Relaxed structures: Ta2GeO6

In Ta2GeO6, one Ge atom in 4 was replaced by In, Sn or Bi. All runs used one cell of 36 atoms, in which the atoms and the lattice relaxed.

Ta2GeO6 (Cc), relaxed in r2SCAN:
{"group": "Cc", "cell": {"a": 16.901, "b": 4.856, "c": 5.547, "beta": 90.03}, "sites": [["Ge", "4a", 0.4993, 0.3088, 0.497], ["O", "4a", 0.0757, 0.0758, 0.4163], ["O", "4a", 0.149, 0.4558, 0.7364], ["O", "4a", 0.2254, 0.0641, 0.1521], ["O", "4a", 0.2889, 0.4373, 0.4474], ["O", "4a", 0.3645, 0.0421, 0.8616], ["O", "4a", 0.4374, 0.4226, 0.1977], ["Ta", "4a", 0.1724, 0.2456, 0.4629], ["Ta", "4a", 0.3356, 0.2526, 0.1252]]}

In substituting for Ge in Ta2GeO6 (Cc), 1 in 4, spin-polarized, relaxed in r2SCAN:
36
Lattice="-0.0638 4.8627 5.5542 -0.0588 -4.8566 5.549 8.4718 -2.4342 -0.0092" pbc="T T T"
O 1.047 0.388 1.708
O 4.666 -2.751 1.958
Ge 0.002 -0.919 2.759
Ta 5.502 -1.254 2.987
O 3.597 -0.31 3.08
O 7.204 -2.027 3.37
O 2.307 -2.648 3.534
O 2.249 2.204 3.567
O 5.912 -4.647 4.263
O 5.932 0.171 4.295
O 1.078 -0.397 4.355
O 4.627 -2.138 4.734
O 4.633 2.726 4.721
Ta 2.741 -1.216 4.846
In 8.318 -1.269 5.294
Ge -0.05 -3.957 5.5
Ta 5.436 -3.658 5.761
Ta 5.481 1.251 5.765
O 3.553 -4.561 5.876
O 3.521 0.289 5.856
O 7.125 2.053 6.057
O 7.101 -2.844 6.206
O 2.236 -2.237 6.316
O 2.255 2.621 6.309
O 5.871 -0.219 7.038
O 5.889 -5.089 7.051
O 0.96 0.429 7.219
O 4.565 -2.742 7.51
Ta 2.698 -3.652 7.643
Ta 2.669 1.182 7.605
Ge 8.168 -3.326 7.866
Ta 5.446 -1.243 8.541
O 3.473 -0.318 8.633
O 7.083 -2.076 8.792
O 0.996 -0.343 10.15
Ta 2.64 -1.174 10.38

In substituting for Ge in Ta2GeO6 (Cc), 1 in 4, spin-polarized, relaxed in PBEsol:
36
Lattice="-0.0805 4.8599 5.537 -0.0763 -4.8559 5.5336 8.4618 -2.4326 -0.0349" pbc="T T T"
O 1.044 0.387 1.671
O 4.647 -2.749 1.941
Ge -0.025 -0.921 2.693
Ta 5.478 -1.253 2.97
O 3.589 -0.308 3.058
O 7.179 -2.03 3.345
O 2.289 -2.639 3.503
O 2.236 2.214 3.529
O 5.9 -4.655 4.256
O 1.065 -0.393 4.323
O 5.926 0.164 4.282
O 4.605 -2.135 4.708
O 4.607 2.722 4.702
Ta 2.719 -1.209 4.807
In 8.293 -1.276 5.251
Ge 8.362 -6.383 5.372
Ta 5.412 -3.644 5.744
Ta 5.452 1.245 5.745
O 3.529 -4.561 5.845
O 3.511 0.29 5.829
O 7.104 2.046 6.053
O 7.068 -2.831 6.199
O 2.206 -2.242 6.274
O 2.219 2.609 6.268
O 5.865 -5.077 7.028
O 5.853 -0.209 7.026
O 0.945 0.418 7.194
O 4.539 -2.738 7.482
Ta 2.663 -3.658 7.59
Ta 2.652 1.175 7.566
Ge 8.153 -3.333 7.869
Ta 5.41 -1.246 8.517
O 3.46 -0.319 8.599
O 7.064 -2.06 8.817
O 0.954 -0.362 10.059
Ta 2.607 -1.18 10.331

Sn substituting for Ge in Ta2GeO6 (Cc), 1 in 4, relaxed in r2SCAN:
36
Lattice="-0.0324 4.8622 5.5489 -0.0493 -4.861 5.5476 8.4881 -2.4161 0.0233" pbc="T T T"
O 1.053 0.378 1.677
O 4.666 -2.745 1.954
Ge 0.013 -0.927 2.785
Ta 5.529 -1.239 3
O 3.585 -0.301 3.073
O 7.202 -2.032 3.315
O 2.303 -2.639 3.546
O 2.277 2.222 3.55
O 5.912 -4.655 4.262
O 5.928 0.201 4.279
O 1.074 -0.384 4.382
O 4.626 -2.122 4.721
O 4.635 2.737 4.72
Ta 2.763 -1.206 4.856
Sn 8.378 -1.244 5.453
Ge -0.038 -3.947 5.553
Ta 5.501 -3.628 5.781
Ta 5.513 1.256 5.779
O 3.521 -4.562 5.858
O 3.549 0.302 5.857
O 7.153 2.075 6.04
O 7.104 -2.799 6.077
O 2.252 -2.225 6.318
O 2.277 2.624 6.312
O 5.888 -5.087 7.04
O 5.911 -0.213 7.034
O 1.031 0.391 7.285
O 4.592 -2.743 7.501
Ta 2.73 -3.655 7.635
Ta 2.74 1.189 7.633
Ge -0.048 -0.902 8.282
Ta 5.5 -1.233 8.548
O 3.527 -0.314 8.632
O 7.137 -2.053 8.813
O 0.993 -0.387 10.018
Ta 2.717 -1.189 10.403

Sn substituting for Ge in Ta2GeO6 (Cc), 1 in 4, relaxed in PBEsol:
36
Lattice="-0.058 4.8599 5.5304 -0.0668 -4.859 5.5295 8.4682 -2.4221 -0.0098" pbc="T T T"
O 1.048 0.379 1.653
O 4.648 -2.746 1.941
Ge -0.012 -0.935 2.717
Ta 5.494 -1.247 2.982
O 3.577 -0.306 3.057
O 7.173 -2.042 3.321
O 2.28 -2.631 3.51
O 2.252 2.225 3.518
O 5.904 -4.658 4.257
O 1.057 -0.386 4.349
O 5.919 0.181 4.271
O 4.605 -2.128 4.704
O 4.609 2.729 4.698
Ta 2.731 -1.203 4.816
Sn 8.316 -1.228 5.336
Ge 8.397 -6.371 5.445
O 3.515 -4.562 5.833
Ta 5.465 -3.623 5.76
O 3.529 0.297 5.828
Ta 5.472 1.254 5.752
O 7.121 2.059 6.042
O 7.092 -2.81 6.123
O 2.215 -2.239 6.275
O 2.237 2.609 6.267
O 5.866 -5.077 7.022
O 5.88 -0.207 7.017
O 0.997 0.389 7.229
O 4.558 -2.739 7.473
Ta 2.691 -3.66 7.585
Ta 2.694 1.183 7.578
Ge 8.318 -3.333 8.113
Ta 5.446 -1.236 8.519
O 3.495 -0.315 8.596
O 7.094 -2.052 8.812
O 0.955 -0.395 9.973
Ta 2.657 -1.182 10.34

Bi substituting for Ge in Ta2GeO6 (Cc), 1 in 4, relaxed in r2SCAN:
36
Lattice="-0.0419 4.8616 5.5567 -0.0569 -4.8633 5.558 8.4569 -2.4182 0.0104" pbc="T T T"
O 1.046 0.364 1.668
O 4.629 -2.726 1.957
Ge 0.002 -0.914 2.754
Ta 5.486 -1.218 3.022
O 3.615 -0.278 3.099
O 7.222 -1.988 3.377
O 2.288 -2.623 3.514
O 2.211 2.21 3.551
O 5.887 -4.662 4.274
O 5.979 0.177 4.331
O 1.065 -0.351 4.383
O 4.608 -2.14 4.733
O 4.598 2.715 4.712
Ta 2.772 -1.24 4.833
Bi 8.312 -1.245 5.39
Ge 8.4 -6.371 5.569
Ta 5.447 -3.663 5.807
Ta 5.474 1.248 5.809
O 3.513 -4.584 5.875
O 3.556 0.286 5.87
O 7.072 -2.787 6.088
O 7.136 2.06 6.084
O 2.229 -2.231 6.317
O 2.19 2.589 6.264
O 5.927 -0.22 7.05
O 5.888 -5.084 7.068
O 0.969 0.412 7.264
O 4.561 -2.74 7.505
Ta 2.709 -3.636 7.626
Ta 2.724 1.195 7.596
Ge 8.373 -3.316 8.289
Ta 5.46 -1.23 8.572
O 3.488 -0.322 8.631
O 7.093 -2.07 8.836
O 0.951 -0.401 10.022
Ta 2.687 -1.199 10.377

Bi substituting for Ge in Ta2GeO6 (Cc), 1 in 4, relaxed in PBEsol:
36
Lattice="-0.0641 4.8544 5.5422 -0.0756 -4.8568 5.5442 8.4471 -2.4179 -0.0207" pbc="T T T"
O 1.045 0.367 1.641
O 4.613 -2.719 1.943
Ge -0.029 -0.922 2.678
Ta 5.458 -1.221 3.008
O 3.61 -0.27 3.082
O 7.194 -1.999 3.358
O 2.269 -2.608 3.475
O 2.191 2.221 3.509
O 5.881 -4.663 4.277
O 5.979 0.156 4.332
O 1.052 -0.346 4.359
O 4.587 -2.141 4.713
O 4.577 2.699 4.695
Ta 2.74 -1.229 4.791
Bi 8.275 -1.235 5.314
Ge 8.352 -6.364 5.452
Ta 5.416 -3.648 5.791
O 3.546 0.276 5.847
Ta 5.444 1.242 5.794
O 3.504 -4.581 5.85
O 7.059 -2.781 6.113
O 7.118 2.043 6.094
O 2.158 2.569 6.22
O 2.194 -2.239 6.268
O 5.902 -0.209 7.048
O 5.868 -5.061 7.06
O 0.941 0.41 7.226
O 4.527 -2.725 7.478
Ta 2.69 1.184 7.549
Ta 2.673 -3.637 7.574
Ge 8.293 -3.331 8.161
Ta 5.417 -1.234 8.555
O 3.466 -0.317 8.604
O 7.059 -2.07 8.846
O 0.915 -0.41 9.981
Ta 2.638 -1.197 10.323
